Relaxed point defects in SnNb2O6 (C2/c)

Each is one defect in a periodic cell, named by the atoms that it adds and removes. Nearby atoms may have rearranged, and its site needn't be the most stable one. Unless it was free, the lattice is the bulk crystal's, which may come from another functional.

Nb in place of one O atom (Nb17O47Sn8, charge +7), loosely relaxed in r2SCAN:
72
Lattice="8.4747 2.4459 5.5443 8.6936 2.4459 -5.6262 0.1094 9.7834 -5.5852" pbc="T T T"
O 7.604 11.734 -8.997
O 6.228 9.514 -8.104
Sn 8.728 11.038 -7.089
Sn 8.797 6.164 -6.966
Nb 5.866 8.517 -6.55
O 3.913 9.469 -6.335
O 7.495 7.695 -6.112
O 11.109 9.367 -5.984
O 14.744 12.358 -5.443
O 6.257 5.047 -5.283
O 6.311 9.99 -5.271
O 9.925 7.01 -5.186
O 1.432 9.448 -5.181
O 10.147 11.493 -5.111
O 13.623 10.034 -4.942
Nb 11.63 6.407 -4.782
O 4.933 7.646 -4.798
Nb 2.969 8.54 -4.628
Nb 11.733 10.326 -4.467
Sn 8.639 3.588 -4.328
Sn 8.604 8.523 -4.233
O 12.39 12.268 -3.996
Nb 5.837 6.18 -3.858
Nb 14.445 13.395 -3.914
O 12.249 8.029 -3.812
Nb 5.731 10.993 -3.807
O 3.89 5.265 -3.657
Nb 14.404 8.653 -3.664
O 3.814 10.069 -3.521
O 16.074 9.365 -3.404
O 7.478 6.937 -3.314
O 10.995 5.339 -3.219
O 2.417 7.622 -3.071
O 10.913 10.074 -2.85
O 14.807 7.037 -2.565
O 6.207 4.652 -2.488
O 6.303 9.512 -2.533
O 1.387 5.167 -2.38
O 9.936 2.818 -2.266
O 9.88 7.682 -2.326
Nb 11.467 3.879 -2.221
O 13.446 9.438 -2.052
O 4.856 2.046 -2.026
O 13.429 4.471 -1.954
Nb 2.964 6.094 -1.969
O 4.902 7.026 -2.01
Nb 11.464 8.452 -1.751
Sn 8.684 6.067 -1.576
Sn 8.73 11.105 -1.57
Nb 3.074 1.279 -1.505
Nb 5.684 3.602 -1.087
Nb 5.98 8.382 -1.085
Nb 14.368 5.954 -1.027
O 3.824 4.547 -0.867
O 12.388 6.895 -0.93
O 16.03 5.239 -0.581
O 7.577 7.632 -0.589
O 7.342 2.8 -0.538
O 2.254 2.303 -0.258
O 11.064 4.457 -0.307
O 10.977 9.435 -0.238
O 9.928 6.855 0.433
O 6.177 4.946 0.469
O 4.692 2.664 0.79
O 13.455 5.143 0.754
Nb 11.639 6.282 0.866
Nb 10.594 3.356 1.211
Sn 7.765 3.865 1.298
Sn 8.694 8.438 1.319
O 7.19 2.16 2.301
O 11.128 4.994 2.292
O 9.998 2.915 3.141

Nb in place of one O atom (Nb17O47Sn8, charge -1), loosely relaxed in r2SCAN:
72
Lattice="8.4747 2.4459 5.5443 8.6936 2.4459 -5.6262 0.1094 9.7834 -5.5852" pbc="T T T"
O 7.56 11.818 -8.906
O 6.346 9.582 -8.031
Sn 8.675 6.177 -7.001
Sn 8.774 11.094 -7.016
Nb 5.823 8.558 -6.581
O 12.466 11.862 -6.491
O 3.949 9.555 -6.326
O 7.469 7.714 -6.082
O 11.139 9.502 -5.965
O 14.848 12.427 -5.283
O 6.313 5.082 -5.198
O 6.329 9.925 -5.179
O 9.767 6.999 -5.081
O 1.516 9.576 -5.086
O 9.92 11.855 -5.126
Nb 11.498 6.359 -4.788
O 4.911 7.599 -4.752
O 13.51 10.09 -4.82
Nb 11.558 11.019 -4.699
Nb 3.048 8.279 -4.56
Sn 8.52 8.512 -4.208
Sn 8.643 3.589 -4.103
Nb 14.353 13.509 -3.852
Nb 14.362 8.613 -3.765
O 3.774 5.266 -3.654
Nb 5.766 6.059 -3.713
O 12.421 7.703 -3.689
Nb 5.797 10.93 -3.664
O 12.463 12.509 -3.71
O 11.16 5.039 -3.386
O 16.026 9.439 -3.359
O 7.38 6.967 -3.268
O 11.045 10.011 -3.22
O 2.362 7.651 -2.965
O 14.799 7.182 -2.456
O 6.171 4.617 -2.425
O 9.902 7.629 -2.364
O 6.176 9.499 -2.416
O 1.27 5.223 -2.281
O 9.777 2.889 -2.246
Nb 2.982 1.238 -1.998
O 4.882 2.129 -1.99
Nb 11.637 3.518 -2.019
O 4.847 6.997 -1.965
O 13.428 9.516 -2.032
O 13.497 4.565 -1.914
Nb 2.918 6.04 -1.867
Nb 11.519 8.51 -1.923
Sn 8.673 6.151 -1.398
Sn 8.659 11.181 -1.434
Nb 14.348 6.063 -1.012
Nb 5.725 3.57 -0.897
O 12.451 7.114 -0.89
Nb 5.693 8.425 -0.919
O 3.812 4.625 -0.815
O 2.281 2.529 -0.649
O 11.034 4.86 -0.64
O 7.39 2.803 -0.495
O 16.025 5.314 -0.512
O 7.383 7.686 -0.5
O 10.893 9.609 -0.528
O 6.141 5.042 0.425
O 9.768 7.009 0.418
O 4.713 2.623 0.725
Nb 11.451 6.138 0.738
Nb 3.106 1.144 0.793
O 13.422 5.229 0.782
Sn 8.558 3.609 1.35
Sn 8.538 8.482 1.344
O 10.986 5.083 2.206
O 7.307 2.216 2.301
O 9.774 2.847 3.219

Nb in place of one O atom (Nb17O47Sn8, charge +2, atomic moments summing to 0.9 μB), loosely relaxed in r2SCAN:
72
Lattice="8.4747 2.4459 5.5443 8.6936 2.4459 -5.6262 0.1094 9.7834 -5.5852" pbc="T T T"
O 7.554 11.842 -8.904
O 6.352 9.605 -8.032
Sn 8.652 6.178 -7.027
Sn 8.763 11.061 -7.047
Nb 5.824 8.555 -6.604
O 12.495 11.896 -6.464
O 3.925 9.588 -6.342
O 7.459 7.739 -6.092
O 11.117 9.521 -5.953
O 14.871 12.421 -5.292
O 6.309 5.064 -5.173
O 6.291 9.943 -5.168
O 9.948 11.887 -5.159
O 9.791 6.999 -5.074
O 1.559 9.592 -5.054
Nb 11.491 6.345 -4.781
O 13.509 10.081 -4.817
O 4.926 7.608 -4.75
Nb 11.557 11.021 -4.681
Nb 3.061 8.202 -4.584
Sn 8.545 8.527 -4.201
Sn 8.53 3.645 -4.148
Nb 14.362 13.501 -3.878
Nb 14.36 8.606 -3.799
Nb 5.795 6.084 -3.717
O 12.412 7.678 -3.676
Nb 5.906 10.981 -3.658
O 12.464 12.527 -3.707
O 3.807 5.257 -3.628
O 11.168 4.966 -3.394
O 16.014 9.417 -3.354
O 7.397 6.977 -3.264
O 11.036 10.01 -3.214
O 2.367 7.597 -2.991
O 6.217 4.654 -2.384
O 14.786 7.189 -2.418
O 9.9 7.634 -2.364
O 6.222 9.52 -2.425
O 9.865 2.848 -2.314
O 1.282 5.214 -2.274
Nb 2.956 1.239 -2.044
O 4.87 2.158 -2.036
O 13.493 4.552 -2.013
O 4.843 7.009 -1.966
O 13.426 9.526 -2.028
Nb 11.552 3.572 -1.851
Nb 11.514 8.496 -1.938
Nb 2.91 6.045 -1.817
Sn 8.652 6.165 -1.396
Sn 8.688 11.163 -1.382
Nb 14.309 6.048 -1.025
Nb 5.722 3.548 -0.946
O 12.435 7.101 -0.879
Nb 5.701 8.431 -0.945
O 3.83 4.626 -0.777
O 2.317 2.539 -0.66
O 11.012 4.855 -0.577
O 7.381 2.779 -0.512
O 15.995 5.308 -0.503
O 7.361 7.668 -0.477
O 10.868 9.602 -0.534
O 9.798 7.031 0.417
O 6.136 4.975 0.459
O 4.69 2.517 0.717
O 13.396 5.209 0.745
Nb 3.051 1.105 0.761
Nb 11.468 6.233 0.823
Sn 8.582 3.648 1.289
Sn 8.527 8.489 1.368
O 10.93 5.098 2.201
O 7.34 2.216 2.3
O 9.781 2.834 3.214

Nb in place of one O atom (Nb17O47Sn8, charge +4, atomic moments summing to 0.8 μB), loosely relaxed in r2SCAN:
72
Lattice="8.4747 2.4459 5.5443 8.6936 2.4459 -5.6262 0.1094 9.7834 -5.5852" pbc="T T T"
O 7.528 11.762 -9.047
O 6.424 9.643 -7.985
Sn 8.506 10.616 -7.554
Sn 8.772 6.305 -6.964
Nb 5.792 8.494 -6.608
O 3.912 9.47 -6.454
O 12.448 11.868 -6.524
O 7.483 7.743 -6.107
O 11.041 9.574 -6.013
O 6.361 10.041 -5.306
O 14.778 12.409 -5.317
O 6.301 5.128 -5.24
O 9.896 6.954 -5.163
O 1.327 9.427 -5.04
O 9.972 11.959 -5.006
O 13.47 10.087 -4.862
O 4.934 7.686 -4.79
Nb 2.971 8.561 -4.664
Nb 11.643 10.952 -4.653
Nb 11.559 6.138 -4.639
Sn 8.569 3.576 -4.32
Sn 8.673 8.512 -4.236
Nb 14.329 8.601 -3.869
Nb 5.829 11.074 -3.886
Nb 14.233 13.491 -3.905
Nb 5.741 6.2 -3.796
O 3.802 5.234 -3.68
O 12.429 7.627 -3.656
O 3.87 10.114 -3.735
O 12.452 12.48 -3.669
O 15.969 9.432 -3.382
O 10.989 5.013 -3.28
O 7.417 6.957 -3.267
O 11.051 9.97 -3.22
O 2.459 7.631 -3.14
O 6.13 4.699 -2.479
O 14.893 7.101 -2.534
O 6.179 9.601 -2.493
O 9.867 7.669 -2.358
O 1.284 5.274 -2.338
O 4.834 2.129 -2.02
Nb 11.795 3.565 -2.043
O 13.449 4.662 -1.996
O 4.836 7.03 -2.005
O 13.442 9.468 -2.04
Nb 11.522 8.474 -1.875
Nb 2.956 1.175 -1.813
Nb 2.936 6.087 -1.824
Sn 8.567 6.282 -1.484
Sn 8.604 11.036 -1.392
Nb 5.711 8.522 -1.067
Nb 5.631 3.644 -1.046
Nb 14.303 6.15 -1.019
O 12.386 7.035 -0.881
O 7.392 2.9 -0.79
O 3.772 4.611 -0.847
Nb 9.307 3.484 -0.629
O 15.98 5.334 -0.551
O 10.99 4.669 -0.513
O 7.385 7.731 -0.546
O 2.434 2.271 -0.418
O 10.997 9.577 -0.442
O 6.168 5.101 0.34
O 9.775 6.944 0.402
O 13.363 5.216 0.739
O 4.804 2.767 0.787
Nb 11.447 6.175 0.918
Sn 8.539 8.415 1.3
Sn 8.327 3.976 2.127
O 7.3 2.13 2.32
O 10.94 5.053 2.312
O 9.691 2.858 3.349

Nb in place of one O atom (Nb17O47Sn8, charge +6, atomic moments summing to 0.9 μB), loosely relaxed in r2SCAN:
72
Lattice="8.4747 2.4459 5.5443 8.6936 2.4459 -5.6262 0.1094 9.7834 -5.5852" pbc="T T T"
O 7.564 11.76 -8.994
O 6.227 9.501 -8.117
Sn 8.713 11.055 -7.097
Sn 8.81 6.162 -6.962
Nb 5.881 8.52 -6.557
O 3.915 9.462 -6.347
O 7.511 7.693 -6.13
O 11.197 9.343 -5.929
O 14.717 12.37 -5.46
O 10.159 11.604 -5.387
O 6.259 5.072 -5.318
O 6.315 9.979 -5.276
O 9.946 6.989 -5.179
O 1.403 9.404 -5.158
O 13.574 10.079 -4.924
Nb 11.661 6.36 -4.783
O 4.944 7.651 -4.788
Nb 2.973 8.529 -4.621
Nb 11.66 10.611 -4.509
Sn 8.648 3.575 -4.306
Sn 8.644 8.503 -4.241
Nb 5.837 6.171 -3.867
O 12.4 12.448 -3.915
Nb 14.408 13.407 -3.929
Nb 5.725 10.966 -3.798
O 3.895 5.257 -3.656
O 12.363 7.772 -3.68
Nb 14.345 8.716 -3.697
O 3.817 10.049 -3.499
O 16.05 9.363 -3.42
O 7.481 6.93 -3.328
O 10.967 5.29 -3.225
O 2.437 7.601 -3.072
O 10.934 10.011 -2.968
O 14.893 7.022 -2.605
O 6.232 4.656 -2.498
O 6.297 9.485 -2.525
O 9.898 2.83 -2.353
O 1.371 5.186 -2.361
O 9.873 7.68 -2.333
Nb 11.445 3.871 -2.184
O 4.887 2.057 -2.015
O 13.429 4.495 -1.978
O 4.902 7.009 -1.998
O 13.456 9.419 -2.037
Nb 2.97 6.094 -1.915
Nb 11.486 8.413 -1.778
Sn 8.69 6.067 -1.561
Nb 3.111 1.269 -1.546
Sn 8.705 11.075 -1.505
Nb 5.719 3.615 -1.081
Nb 14.366 5.977 -1.057
Nb 5.968 8.368 -1.074
O 3.822 4.504 -0.88
O 12.392 6.891 -0.93
O 16.008 5.225 -0.585
O 7.56 7.617 -0.579
O 7.352 2.82 -0.509
O 2.288 2.236 -0.262
O 11.083 4.444 -0.297
O 11.021 9.461 -0.293
O 9.934 6.868 0.412
O 6.153 4.978 0.458
O 13.459 5.176 0.747
O 4.722 2.645 0.791
Nb 11.635 6.258 0.898
Nb 10.443 3.396 1.269
Sn 7.675 3.912 1.433
Sn 8.712 8.42 1.35
O 7.198 2.102 2.314
O 11.106 5.054 2.339
O 9.965 2.884 3.162

Nb in place of one Sn atom (Nb17O48Sn7, charge +3), loosely relaxed in r2SCAN:
72
Lattice="8.4747 2.4459 5.5443 8.6936 2.4459 -5.6262 0.1094 9.7834 -5.5852" pbc="T T T"
O 7.549 11.88 -9.021
O 6.398 9.632 -8.043
Sn 8.696 6.223 -7.047
Sn 8.751 11.092 -6.903
Nb 5.842 8.548 -6.642
O 12.421 11.93 -6.531
O 3.907 9.489 -6.437
O 7.477 7.748 -6.11
O 11.096 9.584 -6.041
O 14.802 12.474 -5.312
O 6.448 5.036 -5.153
O 9.901 6.996 -5.162
O 6.258 9.996 -5.238
O 9.91 11.892 -5.177
O 1.312 9.394 -4.996
O 4.943 7.608 -4.767
O 13.481 10.121 -4.846
Nb 11.536 10.99 -4.708
Nb 11.54 6.187 -4.644
Nb 3.207 8.491 -4.602
Nb 8.677 3.168 -4.264
Sn 8.66 8.474 -4.232
Nb 14.154 13.411 -3.881
Nb 14.328 8.642 -3.849
Nb 5.735 11.06 -3.818
Nb 5.842 6.075 -3.735
O 12.427 7.642 -3.656
O 3.815 10.11 -3.656
O 12.419 12.526 -3.717
O 3.866 5.207 -3.624
O 15.987 9.432 -3.375
O 10.933 5.068 -3.289
O 7.442 6.969 -3.295
O 2.514 7.564 -3.185
O 11.057 9.991 -3.228
O 9.691 2.963 -2.469
O 6.276 4.639 -2.42
O 14.8 7.158 -2.431
O 6.174 9.608 -2.447
O 1.287 5.27 -2.334
O 9.908 7.698 -2.342
O 4.844 2.128 -1.978
O 13.384 4.62 -2.016
O 4.871 6.997 -1.98
O 13.442 9.508 -2.043
Nb 11.516 3.636 -1.887
Nb 11.535 8.527 -1.864
Nb 2.911 1.202 -1.783
Nb 2.945 6.018 -1.839
Sn 8.575 11.07 -1.606
Sn 8.649 6.217 -1.38
Nb 5.685 3.59 -0.963
Nb 14.276 6.09 -1.043
Nb 5.7 8.485 -1.034
O 3.756 4.553 -0.849
O 12.481 7.074 -0.836
O 7.323 2.779 -0.484
O 11.038 4.734 -0.483
O 16.108 5.379 -0.46
O 7.368 7.749 -0.532
O 10.988 9.626 -0.455
O 2.315 2.211 -0.354
O 6.126 5.078 0.376
O 9.836 7.001 0.435
O 4.744 2.75 0.808
O 13.409 5.217 0.772
Nb 11.473 6.187 0.939
Sn 8.556 3.637 1.372
Sn 8.558 8.515 1.353
O 7.266 2.128 2.311
O 10.975 5.087 2.349
O 9.767 2.804 3.22

Nb in place of one Sn atom (Nb17O48Sn7, charge +2, atomic moments summing to 0.9 μB), loosely relaxed in r2SCAN:
72
Lattice="8.4747 2.4459 5.5443 8.6936 2.4459 -5.6262 0.1094 9.7834 -5.5852" pbc="T T T"
O 6.365 9.611 -8.028
Sn 8.703 6.212 -7.031
Sn 8.745 11.112 -6.952
Nb 5.826 8.53 -6.619
O 12.443 11.918 -6.523
O 3.907 9.487 -6.437
O 7.473 7.726 -6.098
O 11.111 9.575 -6.03
O 14.811 12.464 -5.293
O 6.262 9.99 -5.231
O 9.926 11.897 -5.196
O 6.497 4.988 -5.119
O 9.887 6.967 -5.131
O 1.389 9.476 -5.034
O 4.927 7.614 -4.778
O 13.486 10.121 -4.832
Nb 11.557 6.192 -4.653
Nb 11.55 11.003 -4.706
Nb 3.112 8.535 -4.613
Nb 8.559 3.18 -4.35
Sn 8.648 8.469 -4.238
Nb 14.18 13.427 -3.866
Nb 5.817 6.1 -3.779
Nb 14.335 8.641 -3.849
Nb 5.73 11.055 -3.816
O 12.426 7.675 -3.673
O 12.414 12.534 -3.704
O 3.858 5.213 -3.637
O 3.858 10.102 -3.627
O 15.997 9.428 -3.359
O 7.369 2.121 -3.348
O 7.419 6.983 -3.285
O 11.093 5.124 -3.22
O 2.504 7.575 -3.174
O 11.054 10.006 -3.222
O 9.721 2.968 -2.48
O 6.23 4.68 -2.407
O 14.788 7.151 -2.441
O 6.233 9.607 -2.435
O 1.287 5.267 -2.317
O 9.894 7.701 -2.337
O 4.829 2.129 -1.964
O 13.429 4.59 -1.999
O 4.866 7.015 -1.987
O 13.444 9.497 -2.038
Nb 11.476 3.614 -1.897
Nb 11.528 8.526 -1.879
Nb 2.909 1.197 -1.782
Nb 2.949 6.03 -1.844
Sn 8.574 11.04 -1.639
Sn 8.616 6.203 -1.412
Nb 14.248 6.073 -1.056
Nb 5.693 3.597 -0.977
Nb 5.697 8.501 -1.038
O 3.765 4.566 -0.843
O 12.471 7.071 -0.845
O 7.342 2.797 -0.498
O 11.047 4.713 -0.459
O 16.054 5.302 -0.543
O 7.357 7.732 -0.514
O 2.348 2.228 -0.351
O 11.012 9.598 -0.441
O 6.135 5.083 0.375
O 9.826 6.989 0.44
O 4.774 2.76 0.811
O 13.4 5.216 0.78
Nb 11.463 6.17 0.933
Sn 8.548 8.5 1.342
Sn 8.559 3.627 1.363
O 7.295 2.1 2.279
O 10.969 5.097 2.364
O 9.761 2.811 3.211

Sn in place of one O atom (Nb16O47Sn9, charge +2), loosely relaxed in r2SCAN:
72
Lattice="8.4747 2.4459 5.5443 8.6936 2.4459 -5.6262 0.1094 9.7834 -5.5852" pbc="T T T"
Sn 9.696 11.611 -8.247
O 6.414 9.648 -8.01
Sn 8.739 6.292 -7.086
Nb 5.825 8.494 -6.667
O 3.926 9.473 -6.472
O 12.45 11.944 -6.476
O 7.474 7.727 -6.103
O 11.078 9.64 -6.043
Sn 8.362 10.607 -5.988
O 6.245 10.043 -5.294
O 6.338 5.025 -5.175
O 14.833 12.436 -5.243
O 9.929 6.985 -5.149
O 9.928 11.909 -5.063
O 4.965 7.638 -4.8
Nb 3.108 8.632 -4.762
O 1.327 9.408 -4.831
O 13.471 10.105 -4.848
Sn 8.538 3.884 -4.724
Nb 11.581 6.151 -4.651
Nb 11.617 11.101 -4.636
Sn 8.722 8.343 -4.088
Nb 14.351 8.624 -3.876
Nb 5.701 11.06 -3.798
Nb 14.416 13.599 -3.821
O 3.819 5.238 -3.66
Nb 5.75 6.178 -3.745
O 12.438 7.656 -3.686
O 3.923 10.07 -3.686
O 12.446 12.545 -3.662
O 7.445 2.3 -3.54
O 7.522 11.733 -3.461
O 15.993 9.478 -3.367
O 7.427 6.9 -3.288
O 11.035 9.968 -3.252
O 11.046 5.053 -3.248
O 2.519 7.635 -3.189
O 14.811 7.184 -2.505
O 6.189 4.691 -2.425
O 6.239 9.64 -2.398
O 1.286 5.341 -2.323
O 9.892 7.627 -2.333
O 13.465 4.636 -2.056
O 13.438 9.483 -2.06
O 4.892 2.142 -2.008
O 4.866 7.047 -1.995
Nb 2.93 1.208 -1.872
Nb 11.52 8.523 -1.915
Nb 11.685 3.747 -1.793
Nb 2.969 6.099 -1.792
Sn 8.521 11.014 -1.611
Sn 8.626 6.136 -1.334
Nb 14.267 6.172 -1.054
Nb 5.719 3.615 -0.993
Nb 5.734 8.541 -0.967
O 12.373 7.026 -0.887
O 3.789 4.605 -0.842
O 15.967 5.288 -0.735
O 7.361 2.802 -0.481
O 10.868 4.707 -0.454
O 7.385 7.738 -0.539
O 11.023 9.585 -0.459
O 2.464 2.24 -0.391
O 6.194 5.128 0.33
O 9.8 6.986 0.454
O 13.339 5.181 0.717
O 4.813 2.798 0.823
Nb 11.472 6.208 0.924
Sn 8.553 3.659 1.393
Sn 8.572 8.529 1.358
O 10.95 5.098 2.342
O 9.757 2.814 3.313

Sn in place of one O atom (Nb16O47Sn9, charge +4), loosely relaxed in r2SCAN:
72
Lattice="8.4747 2.4459 5.5443 8.6936 2.4459 -5.6262 0.1094 9.7834 -5.5852" pbc="T T T"
O 6.439 9.599 -7.944
Sn 8.659 6.249 -7.171
Nb 5.587 8.468 -6.631
Sn 8.319 9.726 -6.603
O 12.435 11.937 -6.502
O 3.936 9.525 -6.42
O 7.474 7.806 -6.269
O 11.092 9.586 -6.012
O 6.489 10.028 -5.355
O 14.861 12.437 -5.265
O 6.338 5.17 -5.206
O 9.926 11.936 -5.171
O 9.927 6.916 -5.068
O 1.372 9.462 -5.091
O 13.46 10.11 -4.862
Sn 8.858 3.914 -4.753
O 4.969 7.714 -4.788
Nb 11.614 6.153 -4.662
Nb 11.557 11.111 -4.653
Nb 2.987 8.631 -4.581
Sn 8.842 8.375 -4.004
Nb 14.336 8.627 -3.926
Nb 5.841 10.996 -3.893
Nb 14.408 13.561 -3.81
O 3.803 5.248 -3.671
Nb 5.769 6.23 -3.707
O 12.428 7.619 -3.675
O 12.477 12.512 -3.658
O 3.888 10.112 -3.641
O 16.011 9.412 -3.441
O 7.446 2.154 -3.335
O 11.053 4.99 -3.27
O 7.437 6.972 -3.304
O 11.007 9.931 -3.275
O 7.449 11.81 -3.347
O 2.452 7.607 -3.145
O 6.16 4.695 -2.456
O 14.804 7.208 -2.488
O 6.202 9.576 -2.476
O 9.912 12.552 -2.373
O 9.835 7.669 -2.284
O 1.176 5.423 -2.23
O 13.404 9.474 -2.109
O 4.862 2.119 -2.012
O 13.571 4.64 -2.011
O 4.843 7.04 -1.992
Nb 2.921 1.237 -1.874
Nb 11.886 3.808 -1.851
Nb 11.514 8.517 -1.871
Sn 8.992 2.564 -1.845
Nb 2.945 6.105 -1.806
Sn 8.608 11.069 -1.455
Sn 8.629 6.131 -1.318
Nb 5.666 3.62 -1.027
Nb 14.365 6.247 -0.98
Nb 5.718 8.558 -0.978
O 3.745 4.549 -0.863
O 12.403 7.054 -0.902
O 16.055 5.375 -0.662
O 7.399 2.896 -0.571
O 7.356 7.692 -0.552
O 11.016 4.71 -0.497
O 2.336 2.188 -0.374
O 11.087 9.611 -0.437
O 6.136 5.097 0.301
O 9.818 6.952 0.425
O 13.413 5.218 0.746
O 4.826 2.708 0.773
Nb 11.509 6.201 0.914
Sn 8.559 8.507 1.247
Sn 8.555 3.602 1.436
O 10.96 5.128 2.355

Sn in place of one O atom (Nb16O47Sn9, charge +3, atomic moments summing to 0.8 μB), loosely relaxed in r2SCAN:
72
Lattice="8.4747 2.4459 5.5443 8.6936 2.4459 -5.6262 0.1094 9.7834 -5.5852" pbc="T T T"
Sn 9.656 11.596 -8.261
O 6.408 9.642 -8.016
Sn 8.741 6.279 -7.101
Nb 5.831 8.48 -6.681
O 3.942 9.478 -6.46
O 12.439 11.941 -6.481
O 7.481 7.722 -6.116
O 11.069 9.642 -6.05
Sn 8.352 10.628 -5.965
O 6.293 10.033 -5.295
O 14.823 12.437 -5.251
O 6.338 5.038 -5.172
O 9.932 6.967 -5.155
O 9.894 11.89 -5.027
O 13.465 10.103 -4.854
O 4.969 7.642 -4.804
Nb 3.122 8.629 -4.768
O 1.36 9.438 -4.818
Sn 8.543 3.914 -4.718
Nb 11.587 6.14 -4.649
Nb 11.608 11.1 -4.64
Sn 8.742 8.331 -4.126
Nb 14.34 8.625 -3.885
Nb 5.714 11.05 -3.805
Nb 14.415 13.59 -3.826
O 3.822 5.244 -3.661
Nb 5.751 6.188 -3.732
O 12.435 7.642 -3.682
O 3.91 10.081 -3.669
O 12.448 12.545 -3.669
O 7.487 2.248 -3.53
O 15.983 9.469 -3.366
O 7.5 11.752 -3.434
O 7.431 6.931 -3.307
O 11.039 9.957 -3.265
O 11.03 5.039 -3.246
O 2.493 7.645 -3.189
O 14.802 7.18 -2.5
O 6.207 4.695 -2.43
O 9.866 7.656 -2.359
O 6.236 9.631 -2.41
O 1.288 5.33 -2.333
O 13.424 9.48 -2.065
O 4.897 2.145 -2.01
O 13.47 4.626 -2.046
O 4.861 7.046 -2.003
Nb 2.94 1.21 -1.873
Nb 11.513 8.52 -1.913
Nb 11.709 3.76 -1.795
Nb 2.961 6.096 -1.793
Sn 8.527 11.03 -1.584
Sn 8.626 6.139 -1.345
Nb 5.716 3.621 -0.997
Nb 14.273 6.188 -1.041
Nb 5.73 8.54 -0.973
O 12.369 7.033 -0.892
O 3.791 4.604 -0.839
O 15.97 5.301 -0.719
O 7.347 2.795 -0.462
O 7.376 7.731 -0.53
O 11.014 9.599 -0.469
O 2.468 2.24 -0.393
O 10.893 4.699 -0.447
O 6.19 5.122 0.332
O 9.802 6.988 0.439
O 13.351 5.192 0.73
O 4.812 2.781 0.827
Nb 11.472 6.211 0.931
Sn 8.563 8.509 1.347
Sn 8.555 3.68 1.422
O 10.951 5.103 2.345
O 9.761 2.819 3.319

Sn in place of one Nb atom (Nb15O48Sn9, charge -1), loosely relaxed in r2SCAN:
72
Lattice="8.4747 2.4459 5.5443 8.6936 2.4459 -5.6262 0.1094 9.7834 -5.5852" pbc="T T T"
O 7.513 11.861 -8.902
O 6.308 9.562 -8.039
Sn 8.717 6.201 -7.023
Sn 8.778 11.106 -7.038
Nb 5.806 8.507 -6.601
O 3.899 9.469 -6.44
O 12.492 11.87 -6.439
O 7.465 7.702 -6.107
O 11.152 9.559 -6.039
O 14.858 12.444 -5.277
O 6.253 5.1 -5.245
O 9.915 6.968 -5.158
O 6.253 9.981 -5.235
O 1.331 9.411 -5.116
O 9.916 11.849 -5.149
O 4.905 7.652 -4.781
O 13.511 10.093 -4.804
Nb 11.571 6.162 -4.66
Nb 11.59 11.064 -4.694
Nb 2.992 8.606 -4.629
Sn 8.651 8.456 -4.228
Sn 8.737 3.586 -4.122
Nb 5.725 6.15 -3.801
Nb 14.342 8.603 -3.846
Nb 5.777 11.069 -3.809
Nb 14.342 13.506 -3.846
O 3.842 5.205 -3.654
O 12.429 7.654 -3.693
O 3.833 10.108 -3.656
O 12.415 12.549 -3.682
O 16.001 9.408 -3.356
O 7.393 6.961 -3.315
O 11.095 9.97 -3.253
O 7.43 11.86 -3.332
O 11.027 5.152 -3.216
O 2.496 7.548 -3.192
O 14.791 7.127 -2.485
O 9.811 2.815 -2.37
O 6.214 4.666 -2.446
O 6.201 9.583 -2.449
O 1.266 5.265 -2.306
O 9.849 7.716 -2.345
O 4.86 2.116 -1.975
O 13.452 4.576 -2.03
O 4.862 7.013 -1.982
O 13.445 9.459 -2.02
Sn 11.593 3.629 -1.93
Nb 2.947 6.03 -1.856
Nb 11.519 8.51 -1.881
Nb 2.935 1.182 -1.833
Sn 8.618 6.214 -1.404
Sn 8.62 11.105 -1.415
Nb 5.712 3.606 -1.012
Nb 14.301 6.07 -1.033
Nb 5.68 8.521 -1.017
O 3.792 4.561 -0.857
O 12.359 7.028 -0.905
O 15.939 5.253 -0.587
O 7.362 2.806 -0.512
O 7.345 7.721 -0.503
O 2.437 2.223 -0.37
O 10.939 4.718 -0.385
O 11.016 9.59 -0.449
O 6.157 5.087 0.347
O 9.783 7.005 0.451
O 4.801 2.761 0.811
O 13.386 5.203 0.759
Nb 11.418 6.093 0.863
Sn 8.576 3.58 1.332
Sn 8.536 8.488 1.362
O 10.967 5.121 2.401
O 9.755 2.813 3.232
